Relaxed structures from a DFT study of a regular Si-Si bond near the interface of SiO2 on Si0.75Ge0.25(001) strained to Si

They can include metastable forms and reference structures, such as a clean host or a free molecule. Learned potentials proposed many of the starting structures, and made any amorphous part.

A reaction's end (FGe20H7O69Si113), relaxed in r2SCAN:
210
Lattice="10.8886 0 0 0 10.8886 0 0.5327 0.1803 30.2467" pbc="T T T"
O 2.834 8.226 0.14
O 8.346 2.738 0.238
Si 4.426 4.132 0.628
Si 1.675 7.13 0.579
Si 3.957 9.347 0.616
Si 1.302 1.31 0.694
Si 7.273 1.589 0.748
Si 9.168 9.123 0.743
Si 9.456 3.81 0.83
Si 7.473 7.405 0.75
Si 2.834 5.443 1.826
Si 5.603 8.237 1.929
Si 2.853 0.075 1.951
Si 5.71 2.796 2.043
Si 8.342 5.556 1.961
Si 0.123 8.231 1.959
Si 8.319 10.879 2.08
Si 0.072 2.645 2.16
Si 4.225 6.809 3.237
Si 4.24 1.436 3.312
Si 1.524 4.107 3.303
Si 1.499 9.591 3.324
Si 7.023 4.183 3.385
Si 9.725 6.839 3.366
Si 6.877 9.585 3.393
Si 9.637 1.317 3.497
Si 2.9 8.212 4.634
Si 2.904 2.8 4.692
Ge 0.169 5.449 4.748
Ge 5.558 5.487 4.721
Si 8.326 8.228 4.696
Ge 5.538 0.06 4.775
Si 8.341 2.795 4.763
Ge 0.156 10.868 4.811
Ge 1.546 1.437 6.128
Si 4.218 4.123 6.134
Ge 1.565 6.88 6.111
Ge 6.969 6.878 6.123
Si 4.184 9.538 6.123
Ge 6.962 1.451 6.158
Si 9.689 4.1 6.164
Si 9.646 9.533 6.16
Si 8.335 0.045 7.524
Si 0.158 2.769 7.538
Si 5.581 2.807 7.523
Si 2.903 5.495 7.519
Si 8.331 5.477 7.5
Si 0.153 8.22 7.501
Si 5.576 8.234 7.51
Si 2.874 10.919 7.508
Si 4.215 1.433 8.836
Si 9.673 6.871 8.832
Si 9.673 1.42 8.904
Si 1.543 4.122 8.865
Si 6.977 4.13 8.883
Si 4.239 6.873 8.899
Si 1.521 9.561 8.877
Si 6.96 9.577 8.863
Ge 5.568 0.07 10.212
Si 2.922 2.798 10.239
Ge 11.036 5.502 10.197
Si 8.321 8.208 10.211
Si 8.33 2.801 10.276
Ge 5.606 5.483 10.285
Si 2.899 8.249 10.272
Ge 11.035 10.908 10.279
Ge 1.585 1.429 11.646
Si 9.677 4.202 11.622
Si 9.634 9.519 11.626
Ge 6.906 1.452 11.67
Si 4.246 4.116 11.689
Ge 1.543 6.835 11.652
Ge 6.999 6.877 11.705
Si 4.258 9.614 11.652
Si 11.099 2.896 12.901
Si 10.978 8.153 12.992
Si 5.611 8.288 13.036
Si 8.254 10.874 12.952
Si 5.566 2.817 13.148
Si 2.947 5.495 13.065
Si 8.357 5.487 13.114
Si 2.963 10.963 13.073
Si 9.61 1.537 14.012
Si 1.533 9.495 14.215
Si 1.586 4.107 14.384
Si 4.265 6.957 14.407
Si 6.979 4.161 14.515
Si 9.693 6.852 14.513
Si 6.983 9.552 14.47
Si 4.248 1.444 14.571
Si 10.922 10.954 15.129
H 9.766 10.124 15.578
Si 8.395 2.649 15.676
Ge 11.103 5.423 15.802
Si 2.77 8.216 15.755
Si 3.003 2.967 15.931
Ge 5.725 5.734 15.863
Si 8.326 8.2 15.913
Ge 5.638 10.905 15.919
O 0.832 0.886 16.271
Si 10.055 3.648 16.963
Si 4.137 4.615 17.108
Si 4.01 9.617 17.126
Si 7.385 1.105 17.161
Si 1.732 6.615 17.174
Si 0.727 1.994 17.434
O 2.267 2.533 17.381
Ge 6.961 7.082 17.539
Si 9.352 9.506 17.522
F 10.943 9.734 17.457
O 2.96 5.635 17.688
O 8.501 10.895 17.722
H 3.13 10.578 17.851
O 4.963 3.937 18.344
H 9.552 4.016 18.291
O 6.793 1.966 18.417
O 0.901 7.228 18.446
Si 5.365 8.501 18.642
O 11.197 1.269 18.811
O 9.407 8.619 18.905
Si 6.248 3.325 19.11
O 7.477 4.374 19.224
Si 7.984 5.902 19.448
O 9.611 6.098 19.397
Si 10.483 7.471 19.381
O 5.953 9.783 19.511
O 4.727 7.475 19.767
Si 10.887 1.156 20.382
O 5.756 3.001 20.594
O 9.289 1.058 20.708
O 11.03 7.971 20.822
O 0.658 10.65 20.917
O 7.656 6.315 20.994
Si 5.622 10.324 21.01
O 4.615 0.694 21.076
O 0.597 2.483 21.053
O 3.192 2.866 21.294
Si 4.509 7.594 21.375
Si 4.659 2.255 21.503
O 1.533 4.879 21.678
O 2.978 7.189 21.696
Si 10.922 9.353 21.67
O 7.014 10.8 21.655
O 4.891 9.112 21.808
Si 8.577 0.176 21.878
Si 1.732 3.262 21.882
O 9.35 9.644 21.956
O 5.442 6.592 22.223
Si 6.951 6.069 22.432
Si 2.281 6.011 22.561
O 6.965 4.5 22.856
O 5.187 2.477 23.021
O 0.811 9.151 23.068
O 8.746 0.963 23.274
O 1.522 2.784 23.407
O 3.442 5.204 23.351
O 7.619 6.932 23.63
O 1.317 6.65 23.683
Si 6.187 3.46 23.837
H 1.984 3.232 24.123
Si 0.634 8.016 24.206
O 9.969 7.71 24.418
Si 8.108 1.201 24.73
O 7.2 2.541 24.691
O 5.333 4.346 24.892
Si 3.92 5.116 24.88
Si 8.549 7.193 24.928
O 7.219 10.785 25.145
O 4.064 6.583 25.531
O 2.754 4.221 25.57
O 1.271 8.521 25.586
O 9.34 1.448 25.748
O 8.718 5.792 25.739
O 7.958 8.344 25.915
O 5.446 8.844 25.944
H 2.768 10.534 25.969
Si 6.899 9.551 26.153
O 0.766 2.713 26.418
Si 4.549 7.67 26.632
Si 2.116 9.406 26.645
Si 10.162 2.247 26.88
Si 2.047 3.583 26.873
O 9.352 3.613 27.23
Si 8.978 5.194 27.22
O 3.251 8.403 27.267
O 3.134 2.628 27.587
O 5.306 4.173 27.648
O 6.948 10.191 27.648
O 5.409 6.85 27.745
O 1.662 4.806 27.844
O 1.122 9.99 27.783
O 10.203 6.044 27.892
O 5.401 1.47 27.953
O 10.352 1.202 28.109
O 7.619 5.388 28.068
Si 4.593 2.837 28.247
Si 6.034 5.469 28.324
Si 6.18 0.256 28.707
Si 0.593 5.572 28.778
Si 11.041 10.788 28.8
O 9.939 9.76 29.407
O 1.381 6.789 29.494
O 5.12 10.228 29.521
H 7.728 7.354 29.561
O 7.245 0.963 29.688
O 4.45 3.131 29.837
O 10.922 4.509 29.847
H 2.352 2.434 29.947
O 5.773 5.396 29.929
O 0.974 0.37 30.107

A reaction's end (FGe20H7O69Si113), relaxed in HSE06:
210
Lattice="10.8886 0 0 0 10.8886 0 0.5327 0.1803 30.2467" pbc="T T T"
O 2.828 8.19 0.174
O 8.33 2.712 0.272
Si 4.418 4.125 0.645
Si 1.67 7.096 0.61
Si 3.946 9.313 0.646
Si 1.294 1.271 0.719
Si 7.255 1.565 0.775
Si 7.471 7.378 0.782
Si 9.159 9.107 0.76
Si 9.447 3.778 0.853
Si 2.83 5.418 1.859
Si 2.829 0.028 1.982
Si 8.331 5.522 1.985
Si 0.107 8.198 1.975
Si 5.593 8.2 1.953
Si 5.688 2.768 2.059
Si 8.299 10.849 2.102
Si 0.059 2.602 2.181
Si 4.219 1.401 3.326
Si 1.514 4.066 3.318
Si 4.215 6.776 3.267
Si 7.006 4.147 3.403
Si 9.71 6.805 3.382
Si 1.478 9.545 3.353
Si 6.863 9.549 3.411
Si 9.622 1.277 3.522
Si 2.885 2.758 4.71
Ge 5.541 5.444 4.747
Si 2.881 8.169 4.657
Si 8.307 8.186 4.709
Si 8.32 2.754 4.779
Ge 0.152 5.406 4.758
Ge 0.131 10.817 4.842
Ge 5.515 10.909 4.786
Ge 1.527 1.394 6.148
Ge 1.546 6.829 6.129
Ge 6.953 6.838 6.143
Si 4.163 9.498 6.137
Ge 6.939 1.407 6.172
Si 4.197 4.074 6.156
Si 9.671 4.056 6.175
Si 9.616 9.473 6.19
Si 5.555 2.754 7.543
Si 2.877 5.442 7.538
Si 8.313 5.425 7.513
Si 11.011 8.149 7.524
Si 5.55 8.193 7.522
Si 2.853 10.869 7.524
Si 8.299 10.882 7.541
Si 0.132 2.724 7.552
Si 4.191 1.377 8.86
Si 9.643 1.368 8.907
Si 1.52 4.066 8.886
Si 6.958 4.079 8.888
Si 4.21 6.829 8.901
Si 9.657 6.787 8.87
Si 1.486 9.509 8.874
Si 6.923 9.532 8.886
Si 8.301 8.158 10.204
Si 2.889 2.734 10.255
Si 8.304 2.742 10.28
Ge 5.58 5.435 10.275
Ge 11.008 5.402 10.261
Si 2.854 8.197 10.263
Ge 5.53 10.907 10.259
Ge 11.004 10.856 10.278
Si 9.605 9.468 11.623
Ge 1.54 1.366 11.664
Ge 6.895 1.415 11.693
Si 4.223 4.063 11.674
Si 9.657 4.061 11.689
Ge 1.517 6.791 11.666
Ge 6.98 6.828 11.681
Si 4.167 9.563 11.669
Si 11.042 2.714 13.025
Si 2.918 5.424 13.048
Si 10.938 8.107 12.996
Si 5.554 8.229 12.978
Si 8.236 10.815 12.959
Si 5.535 2.783 13.147
Si 8.336 5.427 13.079
Si 2.863 10.899 13.12
Si 9.613 1.284 14.223
Si 1.425 9.431 14.305
Si 1.558 4.048 14.381
Si 4.267 6.876 14.351
Si 6.892 9.518 14.392
Si 4.188 1.413 14.543
Si 6.975 4.136 14.484
Si 9.643 6.799 14.478
Si 10.889 10.748 15.566
Si 8.375 2.646 15.662
Si 2.813 8.151 15.68
Ge 11.097 5.41 15.779
Ge 5.768 5.741 15.83
Si 8.252 8.202 15.784
Si 3.018 2.966 15.922
Ge 5.599 10.903 15.86
O 1.037 0.877 16.319
Si 10.064 3.627 16.941
Si 3.968 9.624 17.049
Si 7.301 1.162 17.115
Si 4.198 4.596 17.061
Si 1.812 6.571 17.101
Si 9.401 9.746 17.055
Si 0.793 2.023 17.43
O 2.302 2.628 17.416
Ge 6.906 7.198 17.497
O 3.02 5.6 17.625
H 3.037 10.621 17.62
O 8.372 10.907 17.615
O 5.005 3.97 18.327
H 9.611 4.009 18.289
O 6.803 2.023 18.408
O 1.079 7.193 18.412
O 9.989 8.959 18.369
Si 5.307 8.597 18.622
O 11.202 1.271 18.785
Si 6.307 3.404 19.084
O 7.524 4.481 19.137
Si 10.61 7.667 19.13
O 9.565 6.419 19.162
Si 7.987 6.032 19.369
O 5.901 9.888 19.462
O 4.783 7.545 19.773
F 2.807 9.7 19.959
H 2.122 10.24 20.316
Si 10.9 1.284 20.36
O 5.835 3.095 20.582
O 10.992 8.149 20.628
O 9.325 1.218 20.74
O 0.673 2.614 20.945
O 0.676 10.777 20.937
O 7.752 6.325 20.962
Si 5.611 10.428 20.964
O 4.614 0.802 21.065
O 3.256 3.001 21.247
Si 4.58 7.689 21.378
Si 4.71 2.363 21.47
Si 10.872 9.433 21.589
O 7.015 10.954 21.551
O 1.586 4.987 21.666
O 3.062 7.275 21.741
Si 8.562 0.288 21.84
Si 1.791 3.372 21.823
O 4.989 9.198 21.818
O 9.308 9.741 21.828
O 5.537 6.682 22.2
Si 7.033 6.125 22.405
Si 2.339 6.098 22.57
O 7.001 4.57 22.876
O 5.212 2.566 22.994
O 0.736 9.18 22.979
O 8.726 0.963 23.286
O 1.548 2.834 23.321
O 3.467 5.264 23.372
O 7.744 6.974 23.589
O 1.345 6.736 23.664
Si 6.209 3.524 23.834
H 1.988 3.252 24.066
Si 0.664 8.101 24.179
O 10.032 7.778 24.525
Si 8.084 1.221 24.737
O 7.204 2.574 24.676
O 5.344 4.378 24.902
Si 3.924 5.13 24.902
Si 8.59 7.238 24.941
O 7.182 10.821 25.167
O 1.389 8.7 25.469
O 2.754 4.215 25.563
O 4.049 6.582 25.577
O 9.321 1.46 25.747
O 8.736 5.84 25.758
O 7.943 8.383 25.895
O 5.432 8.842 25.971
H 2.854 10.645 26.133
Si 6.875 9.572 26.162
O 0.76 2.701 26.403
Si 4.535 7.674 26.667
Si 2.151 9.474 26.664
Si 10.154 2.25 26.875
Si 2.034 3.58 26.861
O 9.358 3.628 27.215
Si 8.972 5.206 27.229
O 3.233 8.414 27.282
O 3.118 2.639 27.594
O 5.296 4.164 27.666
O 6.917 10.199 27.661
O 1.619 4.794 27.828
O 5.388 6.845 27.778
O 1.075 9.97 27.768
O 10.182 6.039 27.942
O 5.364 1.461 27.998
O 10.339 1.197 28.097
O 7.6 5.383 28.054
Si 4.569 2.839 28.268
Si 6.021 5.461 28.339
Si 6.153 0.247 28.737
Si 0.578 5.542 28.803
Si 11.02 10.782 28.798
O 9.925 9.762 29.43
O 1.387 6.736 29.529
H 7.727 7.317 29.595
O 5.112 10.208 29.56
O 7.223 0.95 29.714
O 4.416 3.146 29.85
O 10.913 4.473 29.868
O 5.776 5.377 29.944
H 2.384 2.403 30.005
O 0.973 0.365 30.087

A reaction's end (FGe20H7O69Si113), relaxed in HSE06:
210
Lattice="10.8886 0 0 0 10.8886 0 0.5327 0.1803 30.2467" pbc="T T T"
O 2.85 8.183 0.166
O 8.355 2.703 0.269
Si 4.441 4.119 0.638
Si 1.691 7.089 0.6
Si 3.969 9.306 0.636
Si 1.309 1.275 0.711
Si 7.28 1.558 0.77
Si 7.493 7.371 0.774
Si 9.182 9.099 0.753
Si 9.469 3.772 0.852
Si 2.853 5.413 1.851
Si 5.617 8.195 1.946
Si 2.851 0.026 1.964
Si 8.353 5.518 1.98
Si 0.131 8.192 1.966
Si 5.713 2.764 2.051
Si 8.325 10.843 2.096
Si 0.083 2.602 2.181
Si 4.241 1.396 3.313
Si 1.54 4.065 3.315
Si 4.242 6.769 3.258
Si 1.509 9.54 3.335
Si 7.033 4.139 3.396
Si 9.735 6.8 3.375
Si 6.888 9.543 3.405
Si 9.65 1.268 3.517
Si 2.909 8.166 4.644
Si 2.913 2.754 4.702
Ge 5.57 5.438 4.737
Si 8.334 8.182 4.703
Si 8.348 2.747 4.771
Ge 0.176 5.404 4.753
Ge 0.168 10.808 4.829
Ge 5.538 10.907 4.775
Ge 1.558 1.387 6.139
Si 4.227 4.071 6.147
Ge 1.573 6.83 6.116
Ge 6.983 6.83 6.135
Si 4.19 9.493 6.127
Ge 6.963 1.402 6.162
Si 9.697 4.05 6.168
Si 9.657 9.467 6.177
Si 0.163 2.719 7.541
Si 5.584 2.753 7.537
Si 2.907 5.447 7.521
Si 8.339 5.417 7.511
Si 0.15 8.138 7.523
Si 5.581 8.189 7.509
Si 2.882 10.862 7.518
Si 8.346 10.884 7.515
Si 6.99 9.516 8.846
Si 4.227 1.369 8.851
Si 9.665 1.377 8.9
Si 1.553 4.067 8.863
Si 6.981 4.079 8.891
Si 4.237 6.83 8.89
Si 9.693 6.764 8.873
Si 1.509 9.507 8.869
Si 2.919 2.742 10.231
Si 8.331 8.134 10.199
Ge 5.627 10.908 10.201
Si 8.337 2.757 10.291
Ge 5.598 5.437 10.274
Ge 11.041 5.371 10.267
Si 2.884 8.198 10.254
Ge 11.01 10.851 10.264
Ge 1.54 1.391 11.615
Si 9.619 9.455 11.618
Si 4.277 9.565 11.585
Ge 6.938 1.414 11.694
Si 4.246 4.058 11.672
Si 9.683 4.058 11.735
Ge 1.544 6.775 11.653
Ge 7.011 6.809 11.691
Si 3.011 0.091 12.94
Si 10.977 8.113 12.977
Si 5.58 8.215 12.974
Si 8.242 10.788 12.971
Si 11.042 2.665 13.068
Si 5.585 2.797 13.141
Si 2.929 5.405 13.051
Si 8.368 5.448 13.136
Si 1.678 9.447 14.026
Si 9.637 1.176 14.294
Si 4.317 6.834 14.345
Si 1.529 4.065 14.396
Si 6.85 9.543 14.416
Si 4.168 1.481 14.499
Si 7.034 4.081 14.536
Si 9.642 6.886 14.53
Si 0.32 10.662 15.365
Si 2.82 8.131 15.582
Si 8.371 2.507 15.758
Ge 11.023 5.391 15.797
Ge 5.463 10.914 15.832
Si 3.012 3.024 15.933
Ge 5.799 5.708 15.856
Si 8.247 8.335 15.857
O 1.119 0.792 16.325
F 10.996 9.305 16.297
H 9.88 0.149 17.04
Si 10.069 3.549 16.973
Si 1.702 6.656 17.039
Si 3.901 9.56 17.042
Si 4.13 4.702 17.104
Si 7.056 1.145 17.195
Si 0.828 1.949 17.432
O 2.317 2.602 17.409
Si 9.062 9.868 17.419
Ge 6.911 7.201 17.509
O 2.934 5.722 17.592
H 2.943 10.458 17.736
O 7.801 10.78 17.943
O 6.509 2.15 18.34
H 9.64 3.917 18.338
O 0.949 7.375 18.297
O 4.862 4.187 18.463
Si 5.254 8.547 18.616
O 9.691 8.998 18.654
O 0.398 1.235 18.812
Si 6.165 3.511 19.124
O 7.46 4.498 19.152
O 9.57 6.388 19.201
Si 10.533 7.706 19.187
Si 7.979 6.034 19.387
O 5.738 9.866 19.465
O 4.705 7.511 19.773
Si 10.931 1.218 20.381
O 5.759 3.134 20.624
O 9.33 1.117 20.686
O 11.055 8.117 20.663
O 0.614 2.585 20.987
O 7.739 6.335 20.977
Si 5.585 10.385 20.986
O 0.711 10.756 20.987
O 4.634 0.786 21.116
O 3.203 2.933 21.317
Si 4.539 7.646 21.383
Si 4.677 2.347 21.52
O 7.042 10.805 21.515
Si 10.947 9.416 21.624
O 1.559 4.946 21.688
O 3.021 7.235 21.744
Si 8.582 0.21 21.817
O 4.904 9.168 21.818
Si 1.734 3.329 21.866
O 9.373 9.691 21.898
O 5.516 6.656 22.195
Si 7.016 6.114 22.414
Si 2.318 6.053 22.588
O 7.001 4.556 22.874
O 5.21 2.549 23.034
O 0.812 9.138 23.014
O 8.685 0.965 23.234
O 1.476 2.827 23.374
O 3.472 5.235 23.37
O 7.702 6.967 23.608
O 1.345 6.678 23.706
Si 6.22 3.516 23.848
H 1.949 3.235 24.104
Si 0.669 8.055 24.199
O 10.018 7.753 24.478
Si 8.1 1.213 24.709
O 7.222 2.571 24.686
O 5.365 4.385 24.911
Si 3.936 5.122 24.901
Si 8.588 7.225 24.936
O 7.207 10.811 25.157
O 1.35 8.618 25.531
O 2.776 4.205 25.572
O 4.059 6.582 25.564
O 9.358 1.45 25.697
O 8.745 5.827 25.751
O 7.967 8.374 25.901
O 5.456 8.835 25.962
H 2.832 10.597 26.066
Si 6.899 9.566 26.155
O 0.784 2.688 26.405
Si 4.558 7.667 26.655
Si 2.153 9.441 26.662
Si 10.171 2.233 26.846
Si 2.056 3.565 26.866
O 9.37 3.607 27.192
Si 8.989 5.186 27.217
O 3.262 8.41 27.281
O 3.138 2.62 27.597
O 5.313 4.152 27.663
O 6.943 10.194 27.653
O 1.646 4.778 27.835
O 5.413 6.832 27.76
O 1.116 9.971 27.785
O 10.203 6.016 27.928
O 5.389 1.452 27.995
O 10.339 1.173 28.067
O 7.622 5.364 28.051
Si 4.59 2.827 28.266
Si 6.042 5.449 28.329
Si 6.179 0.238 28.731
Si 0.597 5.532 28.797
Si 11.033 10.779 28.791
O 9.945 9.75 29.422
O 1.404 6.73 29.52
H 7.75 7.308 29.588
O 5.139 10.195 29.551
O 7.247 0.939 29.711
O 4.44 3.134 29.849
O 10.933 4.468 29.867
O 5.793 5.372 29.935
H 2.4 2.405 29.996
O 0.963 0.384 30.086
